Relaxed crystal structures

Sc4In3Ga (P4/mmm), relaxed in r2SCAN:
{"group": "P4/mmm", "cell": {"a": 3.169, "c": 17.018}, "sites": [["Sc", "2g", 0, 0, 0.1297], ["Sc", "2g", 0, 0, 0.389], ["In", "1c", 0.5, 0.5, 0], ["In", "2h", 0.5, 0.5, 0.2582], ["Ga", "1d", 0.5, 0.5, 0.5]]}

Sc3MgIn4 (P4/mmm), relaxed in r2SCAN:
{"group": "P4/mmm", "cell": {"a": 6.366, "c": 4.371}, "sites": [["Mg", "1a", 0, 0, 0], ["Sc", "1c", 0.5, 0.5, 0], ["Sc", "2f", 0, 0.5, 0], ["In", "4k", 0.2488, 0.2488, 0.5]]}

Sc5In2Pb2 (Cmce), relaxed in r2SCAN:
{"group": "Cmce", "cell": {"a": 14.867, "b": 7.763, "c": 7.659}, "sites": [["Sc", "4a", 0, 0, 0], ["Sc", "16g", 0.1359, 0.1713, 0.3284], ["In", "8f", 0, 0.1306, 0.6304], ["Pb", "8d", 0.2085, 0, 0]]}
